Relaxed structures from a DFT study of Ag on S's site in free-standing monolayer 2H-MoS2

They can include metastable forms and reference structures, such as a clean host or a free molecule. Learned potentials proposed many of the starting structures, and made any amorphous part.

A slab (AgMo36S71, charge -1, net moment 2 μB), relaxed in HSE06:
108
Lattice="18.902 0 0 -9.451 16.3696 0 0 0 19" pbc="T T F"
S 0 1.819 7.669
S 3.178 1.809 7.663
S 6.31 1.817 7.711
S 9.451 1.817 7.722
S 12.593 1.817 7.711
S 15.725 1.808 7.663
S 4.729 4.549 7.711
S 7.877 4.546 7.722
S 11.025 4.546 7.722
S 14.173 4.549 7.71
S -1.58 4.576 7.662
S 1.58 4.576 7.663
S -3.153 7.284 7.711
S 0 7.29 7.705
S 3.153 7.284 7.711
S 6.301 7.277 7.722
S 9.451 7.275 7.725
S 12.601 7.277 7.722
S -4.724 10.004 7.722
S -1.575 10.009 7.718
S 1.575 10.009 7.718
S 4.725 10.004 7.722
S 7.875 10.003 7.722
S 11.027 10.003 7.722
S -6.295 12.725 7.711
S -3.145 12.729 7.717
S 0 12.732 7.72
S 3.146 12.729 7.718
S 6.295 12.725 7.712
S 9.451 12.728 7.711
S -7.853 15.442 7.664
S 7.854 15.441 7.663
S -4.713 15.453 7.706
S -1.57 15.457 7.718
S 1.571 15.457 7.718
S 4.713 15.453 7.706
Mo 3.15 0.001 9.233
Mo 15.753 0 9.233
Mo 1.599 2.742 9.166
Mo 4.724 2.722 9.245
Mo 14.179 2.722 9.245
Mo 17.304 2.742 9.165
Mo -3.144 5.457 9.245
Mo 0 5.455 9.233
Mo 3.144 5.458 9.245
Mo -7.871 13.646 9.245
Mo 7.872 13.646 9.246
Mo 9.451 16.343 9.166
Mo 7.875 2.726 9.267
Mo 11.028 2.726 9.267
Mo 6.299 5.455 9.265
Mo 9.451 5.455 9.271
Mo 12.603 5.455 9.264
Mo -4.723 8.184 9.267
Mo -1.575 8.188 9.259
Mo 1.575 8.188 9.259
Mo 4.723 8.185 9.267
Mo 7.875 8.185 9.271
Mo 11.027 8.185 9.271
Mo -6.299 10.915 9.267
Mo -3.148 10.914 9.268
Mo 0 10.914 9.267
Mo 3.149 10.914 9.268
Mo 6.3 10.915 9.268
Mo 9.451 10.915 9.265
Mo -4.722 13.639 9.259
Mo -1.574 13.64 9.267
Mo 1.575 13.641 9.267
Mo 4.723 13.639 9.26
Mo -3.147 16.368 9.259
Mo 0 16.367 9.268
Mo 3.147 16.367 9.259
S 3.104 1.817 10.774
S 6.288 1.817 10.806
S 9.451 1.817 10.815
S 12.614 1.817 10.806
S 15.799 1.817 10.774
S -1.55 4.507 10.774
S 1.55 4.508 10.774
S 4.712 4.54 10.796
S 7.871 4.545 10.815
S 11.031 4.545 10.815
S 14.19 4.539 10.796
S -3.142 7.265 10.806
S 0 7.264 10.795
S 3.142 7.265 10.806
S 6.296 7.272 10.815
S 9.451 7.275 10.817
S 12.606 7.272 10.815
S -4.724 10.004 10.815
S -1.574 10.001 10.813
S 1.574 10.001 10.814
S 4.724 10.004 10.815
S 7.876 10.009 10.815
S 11.026 10.009 10.815
S -6.305 12.744 10.806
S -3.152 12.734 10.813
S 0 12.732 10.815
S 3.152 12.734 10.814
S 6.305 12.744 10.807
S 9.451 12.747 10.797
S -7.897 15.502 10.774
S -4.735 15.466 10.795
S -1.578 15.46 10.813
S 1.578 15.46 10.813
S 4.735 15.466 10.795
S 7.897 15.501 10.774
Ag 0.002 1.82 11.338

A slab (AgMo36S71, charge -1), relaxed in HSE06:
108
Lattice="18.902 0 0 -9.451 16.3696 0 0 0 19" pbc="T T F"
S 3.202 1.814 7.649
S 0.008 1.826 7.664
S 6.323 1.819 7.701
S 9.457 1.819 7.717
S 12.595 1.819 7.713
S 15.723 1.816 7.661
S -1.568 4.514 7.701
S 14.184 4.543 7.728
S 1.595 4.589 7.653
S 4.75 4.561 7.694
S 7.894 4.553 7.719
S 11.037 4.55 7.73
S -3.149 7.259 7.73
S -0.002 7.274 7.707
S 3.162 7.292 7.702
S 6.315 7.289 7.72
S 9.463 7.283 7.736
S 12.608 7.275 7.741
S -4.731 10.001 7.74
S -1.583 9.997 7.726
S 1.57 10.003 7.714
S 4.73 10.009 7.719
S 7.884 10.013 7.731
S 11.029 10.011 7.742
S -6.315 12.743 7.731
S -3.159 12.726 7.726
S -0.011 12.724 7.716
S 3.138 12.722 7.709
S 6.3 12.729 7.715
S 9.451 12.743 7.731
S 4.694 15.442 7.687
S 7.863 15.442 7.665
S -7.902 15.485 7.702
S -4.725 15.457 7.704
S -1.577 15.454 7.712
S 1.561 15.453 7.708
Mo 1.632 2.752 9.13
Mo 3.155 0.031 9.232
Mo 18.796 0.04 9.207
Mo 17.298 2.617 9.201
Mo 4.742 2.733 9.23
Mo 0.027 5.441 9.234
Mo 3.163 5.465 9.23
Mo 6.278 16.359 9.22
Mo 6.301 0.002 9.253
Mo 7.883 2.728 9.262
Mo 11.03 2.724 9.269
Mo 14.181 2.711 9.259
Mo -3.135 5.43 9.266
Mo 12.611 5.45 9.281
Mo 6.313 5.463 9.257
Mo 9.461 5.458 9.276
Mo -4.717 8.177 9.286
Mo -1.57 8.174 9.269
Mo 1.577 8.181 9.255
Mo 4.729 8.19 9.263
Mo 7.882 8.193 9.277
Mo 11.033 8.19 9.288
Mo -6.303 10.925 9.286
Mo -3.152 10.911 9.278
Mo -0.004 10.908 9.266
Mo 3.145 10.91 9.262
Mo 6.3 10.919 9.271
Mo 9.45 10.927 9.283
Mo -1.58 13.639 9.266
Mo 1.566 13.635 9.258
Mo 4.713 13.635 9.251
Mo -7.891 13.67 9.268
Mo -4.731 13.65 9.268
Mo 7.865 13.657 9.262
Mo -0.004 16.366 9.261
Mo 3.138 16.361 9.25
S 3.119 1.844 10.766
S 6.294 1.821 10.799
S 9.451 1.813 10.811
S 12.607 1.804 10.808
S 15.774 1.762 10.806
S -1.525 4.446 10.761
S 1.583 4.499 10.764
S 4.727 4.547 10.784
S 7.877 4.546 10.812
S 11.033 4.539 10.823
S 14.196 4.526 10.816
S -3.13 7.249 10.821
S 0.01 7.248 10.797
S 3.149 7.266 10.8
S 6.301 7.276 10.813
S 9.454 7.277 10.827
S 12.611 7.269 10.832
S -4.723 10.005 10.829
S -1.572 9.994 10.818
S 1.573 9.994 10.809
S 4.721 10.006 10.813
S 7.873 10.014 10.825
S 11.026 10.015 10.833
S -3.156 12.738 10.818
S -0.004 12.729 10.811
S 3.143 12.73 10.805
S 6.292 12.746 10.809
S -6.312 12.764 10.821
S 9.444 12.761 10.819
S -4.741 15.481 10.796
S -1.583 15.462 10.808
S 1.57 15.455 10.805
S 4.716 15.455 10.787
S 7.839 15.514 10.807
S -7.932 15.558 10.763
Ag 0.066 1.864 11.351

A slab (AgMo36S71, charge -1), relaxed in HSE06:
108
Lattice="18.902 0 0 -9.451 16.3696 0 0 0 19" pbc="T T F"
S -0.003 1.818 7.676
S 3.181 1.802 7.657
S 6.31 1.816 7.712
S 9.453 1.818 7.724
S 12.597 1.819 7.714
S 15.734 1.815 7.674
S 4.727 4.548 7.711
S 7.877 4.547 7.725
S 11.025 4.548 7.727
S -1.588 4.57 7.675
S 1.575 4.58 7.658
S 14.173 4.552 7.718
S -3.155 7.282 7.719
S -0.004 7.289 7.709
S 3.153 7.284 7.712
S 6.302 7.277 7.725
S 9.452 7.276 7.731
S 12.601 7.278 7.73
S -4.725 10.004 7.73
S -1.576 10.009 7.722
S 1.575 10.009 7.719
S 4.726 10.005 7.724
S 7.877 10.003 7.727
S 11.028 10.003 7.73
S -6.296 12.725 7.72
S -3.146 12.728 7.722
S 0 12.732 7.722
S 3.148 12.73 7.718
S 6.299 12.728 7.714
S 9.454 12.727 7.718
S -7.861 15.438 7.675
S -4.714 15.45 7.709
S 7.864 15.448 7.674
S -1.57 15.457 7.72
S 1.572 15.458 7.718
S 4.717 15.455 7.705
Mo 15.754 0.002 9.235
Mo -1.587 2.748 9.183
Mo 1.604 2.741 9.155
Mo 4.722 2.72 9.245
Mo -0.01 5.454 9.236
Mo 3.141 5.457 9.245
Mo -9.437 16.351 9.183
Mo -6.306 16.363 9.236
Mo 12.601 -0.001 9.26
Mo 7.875 2.726 9.269
Mo 11.028 2.726 9.271
Mo 14.18 2.725 9.25
Mo -3.146 5.458 9.256
Mo 6.297 5.455 9.267
Mo 9.45 5.455 9.276
Mo 12.602 5.456 9.272
Mo -4.723 8.185 9.276
Mo -1.575 8.189 9.264
Mo 1.575 8.188 9.261
Mo 4.723 8.185 9.269
Mo 7.874 8.185 9.276
Mo 11.027 8.185 9.279
Mo -6.299 10.915 9.276
Mo -3.148 10.914 9.274
Mo 0.001 10.914 9.27
Mo 3.15 10.915 9.269
Mo 6.3 10.916 9.271
Mo 9.451 10.915 9.272
Mo -7.872 13.645 9.257
Mo -4.721 13.639 9.265
Mo -1.573 13.641 9.27
Mo 1.576 13.641 9.268
Mo 4.725 13.642 9.26
Mo 7.875 13.647 9.25
Mo -3.147 16.368 9.261
Mo 0.001 16.368 9.269
S 3.099 1.815 10.771
S 6.287 1.817 10.807
S 9.451 1.816 10.817
S 12.616 1.816 10.809
S 15.8 1.818 10.779
S -1.55 4.514 10.79
S 1.546 4.501 10.768
S 4.709 4.538 10.796
S 7.869 4.544 10.818
S 11.029 4.543 10.82
S 14.188 4.539 10.805
S -3.141 7.268 10.815
S 0.001 7.264 10.797
S 3.141 7.264 10.807
S 6.294 7.271 10.817
S 9.449 7.274 10.823
S 12.605 7.272 10.823
S -4.723 10.005 10.822
S -1.572 10.002 10.818
S 1.576 10.001 10.815
S 4.724 10.005 10.817
S 7.874 10.008 10.82
S 11.026 10.008 10.823
S -6.302 12.743 10.815
S -3.149 12.735 10.818
S 0.002 12.733 10.817
S 3.154 12.735 10.814
S 6.305 12.746 10.809
S 9.449 12.746 10.806
S -7.89 15.5 10.79
S -4.734 15.466 10.798
S -1.577 15.461 10.815
S 1.58 15.461 10.814
S 4.737 15.467 10.796
S 7.9 15.505 10.777
Ag -0.022 1.809 11.343

A slab (AgMo36S71, charge -2, net moment 1 μB), relaxed in r2SCAN+rVV10:
108
Lattice="19.0338 0 0 -9.5169 16.4837 0 0 0 19" pbc="T T F"
S 0.003 1.831 7.73
S 3.213 1.821 7.716
S 15.823 1.808 7.71
S -1.576 4.596 7.725
S 1.601 4.625 7.711
S 4.727 15.548 7.747
S 7.889 15.536 7.707
S -7.913 15.565 7.727
S 6.36 1.83 7.766
S 9.52 1.829 7.78
S 12.68 1.824 7.768
S 4.773 4.587 7.763
S 7.942 4.58 7.782
S 11.11 4.577 7.786
S 14.281 4.574 7.774
S -3.17 7.325 7.775
S 0.002 7.344 7.757
S 3.181 7.342 7.765
S 6.352 7.333 7.781
S 9.524 7.328 7.79
S 12.695 7.324 7.789
S -4.758 10.072 7.787
S -1.589 10.077 7.778
S 1.583 10.081 7.773
S 4.758 10.075 7.779
S 7.933 10.075 7.784
S 11.106 10.074 7.789
S -6.344 12.82 7.774
S -3.171 12.816 7.779
S -0.007 12.817 7.776
S 3.158 12.813 7.771
S 6.332 12.81 7.767
S 9.515 12.821 7.773
S -4.745 15.561 7.759
S -1.583 15.562 7.775
S 1.573 15.56 7.772
Mo 17.406 2.726 9.227
Mo 1.634 2.787 9.204
Mo 9.467 16.449 9.223
Mo 3.183 0.012 9.296
Mo 4.764 2.741 9.303
Mo 7.935 2.745 9.333
Mo 11.107 2.741 9.335
Mo 14.279 2.727 9.311
Mo -3.154 5.484 9.315
Mo 0.022 5.501 9.294
Mo 3.171 5.506 9.302
Mo 6.35 5.497 9.327
Mo 9.525 5.493 9.342
Mo 12.701 5.487 9.336
Mo -4.751 8.238 9.34
Mo -1.579 8.244 9.326
Mo 1.586 8.249 9.321
Mo 4.759 8.246 9.333
Mo 7.935 8.246 9.341
Mo 11.11 8.243 9.345
Mo -6.343 10.995 9.339
Mo -3.17 10.99 9.338
Mo -0.003 10.989 9.332
Mo 3.168 10.99 9.332
Mo 6.341 10.991 9.334
Mo 9.517 10.997 9.335
Mo -4.755 13.74 9.326
Mo -1.588 13.734 9.333
Mo 1.578 13.732 9.33
Mo 4.744 13.73 9.319
Mo 7.913 13.743 9.309
Mo -7.932 13.753 9.314
Mo -3.169 16.479 9.322
Mo -0.001 16.478 9.333
Mo 3.162 16.472 9.32
Mo 6.325 16.465 9.288
S 3.121 1.845 10.835
S -1.54 4.513 10.836
S 1.572 4.535 10.84
S -7.972 15.635 10.833
S 6.334 1.827 10.878
S 9.518 1.826 10.889
S 12.703 1.818 10.879
S 15.911 1.802 10.852
S 4.747 4.573 10.859
S 7.929 4.576 10.888
S 11.115 4.571 10.892
S 14.302 4.557 10.871
S -3.153 7.308 10.882
S 0.005 7.314 10.866
S 3.165 7.321 10.878
S 6.343 7.324 10.888
S 9.521 7.326 10.897
S 12.701 7.318 10.894
S -4.756 10.074 10.894
S -1.584 10.068 10.889
S 1.584 10.07 10.885
S 4.754 10.075 10.889
S 7.931 10.083 10.891
S 11.103 10.083 10.894
S -6.351 12.843 10.883
S -3.176 12.824 10.889
S -0.004 12.819 10.889
S 3.167 12.82 10.884
S 6.339 12.834 10.879
S 9.511 12.849 10.869
S -4.769 15.578 10.867
S -1.591 15.568 10.886
S 1.584 15.563 10.885
S 4.755 15.564 10.864
S 7.93 15.615 10.854
Ag 0.027 1.837 11.293

A slab (AgMo36S71, charge -2, net moment 3 μB), relaxed in r2SCAN+rVV10:
108
Lattice="19.0338 0 0 -9.5169 16.4837 0 0 0 19" pbc="T T F"
S 0 1.832 7.701
S 3.202 1.822 7.694
S 15.832 1.822 7.692
S -1.592 4.605 7.694
S 1.593 4.605 7.695
S 4.762 4.58 7.75
S 14.272 4.58 7.749
S -3.176 7.334 7.749
S 0 7.337 7.744
S 3.177 7.334 7.75
S -7.911 15.551 7.699
S -4.746 15.559 7.743
S 4.747 15.559 7.741
S 7.911 15.55 7.698
S 6.352 1.831 7.752
S 9.517 1.831 7.764
S 12.682 1.831 7.751
S 7.933 4.579 7.765
S 11.101 4.579 7.765
S 6.345 7.327 7.766
S 9.517 7.325 7.771
S 12.689 7.327 7.766
S -4.759 10.072 7.765
S -1.586 10.078 7.758
S 1.586 10.077 7.758
S 4.759 10.071 7.765
S 7.931 10.073 7.767
S 11.103 10.073 7.767
S -6.341 12.815 7.752
S -3.169 12.818 7.759
S 0 12.819 7.761
S 3.169 12.818 7.758
S 6.341 12.815 7.751
S 9.517 12.815 7.75
S -1.581 15.566 7.758
S 1.581 15.566 7.757
Mo 1.612 2.755 9.201
Mo 17.422 2.755 9.2
Mo 9.517 16.465 9.204
Mo 3.17 0.005 9.273
Mo 9.517 -0.001 9.314
Mo 15.864 0.005 9.272
Mo 4.751 2.74 9.29
Mo 7.927 2.745 9.316
Mo 11.107 2.745 9.315
Mo 14.283 2.74 9.288
Mo -3.162 5.494 9.288
Mo 0 5.484 9.272
Mo 3.163 5.494 9.288
Mo 6.342 5.491 9.314
Mo 9.517 5.492 9.321
Mo 12.693 5.492 9.313
Mo -4.754 8.239 9.315
Mo -1.588 8.241 9.304
Mo 1.589 8.241 9.304
Mo 4.754 8.239 9.316
Mo 7.93 8.242 9.322
Mo 11.105 8.242 9.321
Mo -6.343 10.993 9.317
Mo -3.171 10.989 9.315
Mo 0 10.988 9.313
Mo 3.171 10.989 9.314
Mo 6.343 10.993 9.316
Mo 9.517 10.994 9.314
Mo -7.93 13.745 9.292
Mo -4.758 13.736 9.305
Mo -1.585 13.736 9.313
Mo 1.586 13.736 9.313
Mo 4.759 13.736 9.304
Mo 7.93 13.744 9.291
Mo -3.172 16.481 9.305
Mo 3.173 16.481 9.303
S 3.119 1.829 10.825
S 15.915 1.829 10.823
S -1.556 4.527 10.82
S 1.556 4.527 10.821
S 4.74 4.569 10.848
S 14.294 4.568 10.847
S 0 7.307 10.842
S -7.958 15.62 10.821
S -4.773 15.575 10.845
S 4.773 15.575 10.843
S 7.957 15.62 10.82
S 6.327 1.829 10.858
S 9.518 1.829 10.868
S 12.708 1.829 10.857
S 7.926 4.575 10.87
S 11.109 4.575 10.87
S -3.162 7.311 10.859
S 3.163 7.312 10.859
S 6.338 7.322 10.87
S 9.517 7.324 10.874
S 12.696 7.322 10.869
S -4.756 10.072 10.869
S -1.584 10.068 10.865
S 1.584 10.068 10.865
S 4.757 10.072 10.868
S 7.932 10.081 10.87
S 11.102 10.08 10.87
S -6.351 12.837 10.86
S -3.176 12.824 10.865
S 0.001 12.819 10.866
S 3.177 12.824 10.864
S 6.351 12.837 10.859
S 9.517 12.84 10.851
S -1.589 15.569 10.865
S 1.59 15.569 10.864
Ag -0.003 1.839 11.308

A slab (AgMo36S71, charge -2, net moment 1 μB), relaxed in HSE06:
108
Lattice="18.902 0 0 -9.451 16.3696 0 0 0 19" pbc="T T F"
S 0 1.827 7.706
S 3.212 1.802 7.681
S 6.324 1.813 7.735
S 9.452 1.815 7.747
S 12.579 1.813 7.735
S 15.69 1.803 7.682
S 4.736 4.55 7.736
S 7.881 4.548 7.75
S -1.578 4.569 7.702
S 1.577 4.567 7.703
S 14.166 4.551 7.737
S -3.153 7.282 7.74
S 0 7.276 7.738
S 3.154 7.281 7.739
S -1.573 10.002 7.748
S 1.575 10.002 7.747
S -6.294 12.734 7.742
S -3.141 12.723 7.745
S 0.001 12.723 7.746
S 3.143 12.723 7.745
S 6.296 12.735 7.743
S 9.452 12.746 7.747
S -4.695 15.446 7.724
S -1.563 15.449 7.741
S 1.565 15.449 7.741
S 4.698 15.448 7.725
S -7.844 15.457 7.694
S 7.847 15.459 7.695
S 11.022 4.549 7.75
S 6.304 7.282 7.752
S 9.451 7.283 7.757
S 12.599 7.283 7.753
S -4.725 10.006 7.753
S 4.726 10.006 7.752
S 7.877 10.014 7.755
S 11.026 10.014 7.755
Mo 1.651 2.705 9.183
Mo 17.251 2.709 9.183
Mo -9.447 16.36 9.202
Mo 3.185 0.007 9.256
Mo 15.719 0.009 9.257
Mo 4.743 2.715 9.269
Mo 7.881 2.725 9.294
Mo 11.021 2.725 9.294
Mo 14.159 2.716 9.27
Mo -0.001 5.448 9.268
Mo -3.148 5.456 9.27
Mo 3.148 5.455 9.27
Mo 6.304 5.458 9.291
Mo 9.451 5.459 9.3
Mo 12.598 5.458 9.291
Mo -4.723 8.186 9.297
Mo -1.573 8.183 9.289
Mo 1.574 8.183 9.289
Mo 4.723 8.186 9.297
Mo 7.876 8.193 9.302
Mo 11.027 8.194 9.302
Mo -6.298 10.922 9.298
Mo -3.145 10.911 9.297
Mo 0.001 10.908 9.296
Mo 3.147 10.911 9.297
Mo 6.299 10.922 9.298
Mo 9.452 10.929 9.298
Mo -4.712 13.639 9.286
Mo -1.569 13.634 9.293
Mo 1.572 13.634 9.293
Mo 4.714 13.64 9.286
Mo -7.866 13.662 9.278
Mo 7.869 13.662 9.278
Mo -3.134 16.361 9.282
Mo 0.001 16.362 9.293
Mo 3.136 16.361 9.283
S 3.131 1.806 10.814
S 6.3 1.81 10.833
S 9.451 1.813 10.842
S 12.603 1.81 10.834
S 15.772 1.809 10.814
S -1.565 4.482 10.79
S 1.564 4.48 10.789
S 4.717 4.536 10.818
S 7.873 4.545 10.841
S 11.029 4.545 10.842
S 14.185 4.537 10.818
S -3.141 7.262 10.835
S 0.001 7.255 10.825
S 3.142 7.261 10.834
S 6.297 7.274 10.842
S 9.451 7.281 10.847
S 12.605 7.275 10.843
S -4.723 10.006 10.844
S -1.573 9.995 10.843
S 1.574 9.995 10.842
S 4.724 10.006 10.844
S 7.877 10.019 10.845
S 11.026 10.019 10.846
S -3.147 12.731 10.841
S 0.001 12.726 10.843
S 3.149 12.731 10.841
S -6.3 12.754 10.835
S 6.302 12.754 10.835
S 9.452 12.768 10.827
S -7.881 15.526 10.803
S -4.718 15.462 10.821
S -1.572 15.454 10.839
S 1.574 15.454 10.84
S 4.72 15.463 10.822
S 7.886 15.527 10.802
Ag -0.001 1.861 11.319

A slab (AgMo36S71, charge +1), relaxed in rev-vdW-DF2:
108
Lattice="19.0201 0 0 -9.5101 16.4719 0 0 0 19" pbc="T T F"
S 0 1.83 7.647
S 3.169 1.85 7.649
S 15.851 1.85 7.648
S -1.602 4.565 7.648
S 1.601 4.565 7.649
S -7.942 15.548 7.649
S 7.943 15.548 7.648
S 6.339 1.838 7.69
S 9.51 1.836 7.696
S 12.68 1.838 7.689
S 4.76 4.579 7.692
S 7.926 4.579 7.699
S 11.093 4.579 7.698
S 14.26 4.579 7.691
S -3.177 7.317 7.689
S 0 7.318 7.681
S 3.176 7.316 7.69
S 6.343 7.321 7.699
S 9.51 7.321 7.702
S 12.676 7.321 7.698
S -4.76 10.064 7.696
S -1.588 10.064 7.689
S 1.588 10.064 7.689
S 4.759 10.064 7.696
S 7.927 10.063 7.699
S 11.093 10.064 7.699
S -6.348 12.808 7.69
S -3.174 12.81 7.689
S 0 12.812 7.689
S 3.174 12.81 7.689
S 6.347 12.808 7.689
S 9.51 12.806 7.691
S -4.758 15.559 7.681
S -1.586 15.561 7.689
S 1.585 15.561 7.689
S 4.758 15.559 7.68
Mo 0 0.014 9.196
Mo 3.141 0.017 9.224
Mo 15.879 0.017 9.223
Mo -1.574 2.739 9.196
Mo 1.573 2.739 9.196
Mo 0 5.458 9.223
Mo 6.333 0.006 9.253
Mo 9.51 0.003 9.259
Mo 12.687 0.006 9.252
Mo 4.744 2.747 9.254
Mo 7.921 2.748 9.265
Mo 11.098 2.748 9.264
Mo 14.276 2.747 9.253
Mo 3.166 5.481 9.254
Mo 6.34 5.491 9.267
Mo 9.51 5.491 9.27
Mo 12.68 5.491 9.266
Mo 15.854 5.481 9.253
Mo -1.587 8.227 9.253
Mo 1.586 8.227 9.253
Mo 4.755 8.232 9.265
Mo 7.925 8.236 9.27
Mo 11.094 8.236 9.27
Mo 14.265 8.232 9.264
Mo -3.173 10.98 9.259
Mo 0 10.978 9.255
Mo 3.172 10.98 9.259
Mo 6.343 10.983 9.264
Mo 9.51 10.982 9.267
Mo 12.676 10.983 9.265
Mo -4.764 13.73 9.253
Mo -1.589 13.729 9.256
Mo 1.588 13.729 9.255
Mo 4.763 13.73 9.252
Mo 7.932 13.735 9.254
Mo 11.088 13.735 9.254
S 3.117 1.827 10.795
S 6.328 1.83 10.826
S 9.51 1.83 10.83
S 12.692 1.83 10.825
S 15.903 1.827 10.794
S -1.556 4.532 10.794
S 1.555 4.531 10.794
S 4.75 4.573 10.828
S 7.923 4.574 10.837
S 11.097 4.574 10.836
S 14.269 4.573 10.827
S -3.164 7.311 10.825
S 0 7.293 10.806
S 3.163 7.311 10.826
S 6.338 7.32 10.837
S 9.51 7.321 10.839
S 12.682 7.32 10.836
S -4.755 10.067 10.831
S -1.584 10.059 10.823
S 1.584 10.059 10.823
S 4.754 10.067 10.83
S 7.924 10.068 10.837
S 11.095 10.068 10.837
S -6.346 12.822 10.826
S -3.176 12.816 10.823
S 0 12.812 10.821
S 3.175 12.816 10.822
S 6.345 12.822 10.825
S 9.51 12.817 10.828
S -7.949 15.605 10.794
S -4.78 15.571 10.806
S -1.592 15.559 10.823
S 1.592 15.559 10.822
S 4.779 15.571 10.805
S 7.948 15.605 10.794
Ag 0.001 1.831 11.353

A slab (AgMo36S71, net moment 1 μB), relaxed in rev-vdW-DF2:
108
Lattice="19.0201 0 0 -9.5101 16.4719 0 0 0 19" pbc="T T F"
S -0.002 1.839 7.677
S 3.192 1.835 7.659
S 6.348 1.832 7.704
S 9.508 1.831 7.71
S 12.668 1.831 7.7
S 15.82 1.831 7.652
S -1.596 4.587 7.665
S 1.593 4.569 7.68
S 4.759 4.578 7.711
S 7.925 4.579 7.716
S 11.089 4.58 7.713
S 14.254 4.582 7.701
S -3.176 7.324 7.707
S 0.001 7.316 7.707
S 3.174 7.316 7.715
S 6.341 7.324 7.723
S 9.507 7.327 7.724
S 12.674 7.327 7.717
S -4.76 10.068 7.718
S -1.585 10.063 7.713
S 1.589 10.061 7.716
S 4.76 10.066 7.724
S 7.926 10.071 7.727
S 11.091 10.072 7.724
S -6.347 12.813 7.715
S -3.169 12.806 7.71
S 0.002 12.806 7.711
S 3.174 12.807 7.714
S 6.35 12.815 7.719
S 9.51 12.817 7.723
S -7.937 15.555 7.68
S -4.747 15.551 7.697
S -1.581 15.553 7.705
S 1.584 15.553 7.706
S 4.753 15.552 7.701
S 7.944 15.561 7.688
Mo 0.021 0.032 9.237
Mo 3.164 0.011 9.247
Mo 15.859 0.017 9.248
Mo 1.616 2.705 9.209
Mo 17.394 2.735 9.188
Mo 6.342 0 9.269
Mo 9.511 -0.001 9.275
Mo 12.68 0.002 9.269
Mo 4.755 2.739 9.267
Mo 7.924 2.745 9.279
Mo 11.093 2.745 9.277
Mo 14.26 2.743 9.258
Mo -0.004 5.465 9.254
Mo 3.167 5.478 9.273
Mo 6.34 5.489 9.285
Mo 9.508 5.492 9.286
Mo 12.676 5.492 9.278
Mo 15.848 5.485 9.262
Mo -4.756 8.235 9.284
Mo -1.586 8.229 9.276
Mo 1.585 8.227 9.28
Mo 4.753 8.233 9.29
Mo 7.924 8.24 9.294
Mo 11.094 8.24 9.291
Mo -6.342 10.987 9.288
Mo -3.17 10.98 9.281
Mo 0.001 10.976 9.28
Mo 3.171 10.98 9.286
Mo 6.343 10.988 9.293
Mo 9.51 10.99 9.294
Mo -7.927 13.743 9.282
Mo -4.755 13.727 9.274
Mo -1.584 13.724 9.275
Mo 1.587 13.725 9.277
Mo 4.758 13.73 9.278
Mo 7.932 13.745 9.284
S 3.145 1.813 10.829
S 6.335 1.826 10.841
S 9.51 1.827 10.845
S 12.686 1.83 10.838
S 15.878 1.829 10.818
S -1.573 4.52 10.807
S 1.561 4.51 10.809
S 4.75 4.566 10.843
S 11.096 4.573 10.849
S 14.267 4.57 10.833
S -3.166 7.307 10.843
S -0.002 7.293 10.833
S 3.162 7.305 10.849
S -1.584 10.058 10.847
S 1.583 10.058 10.849
S -6.34 12.826 10.849
S -3.17 12.814 10.845
S 0 12.81 10.844
S 3.172 12.815 10.848
S -7.928 15.612 10.83
S -4.764 15.565 10.827
S -1.587 15.556 10.841
S 1.589 15.558 10.841
S 4.769 15.57 10.829
S 7.947 15.622 10.822
S 7.924 4.572 10.852
S 6.337 7.318 10.858
S 9.51 7.321 10.858
S 12.682 7.319 10.852
S -4.753 10.067 10.852
S 4.754 10.067 10.857
S 7.925 10.072 10.862
S 11.097 10.072 10.86
S 6.344 12.83 10.853
S 9.512 12.828 10.856
Ag -0.014 1.857 11.348
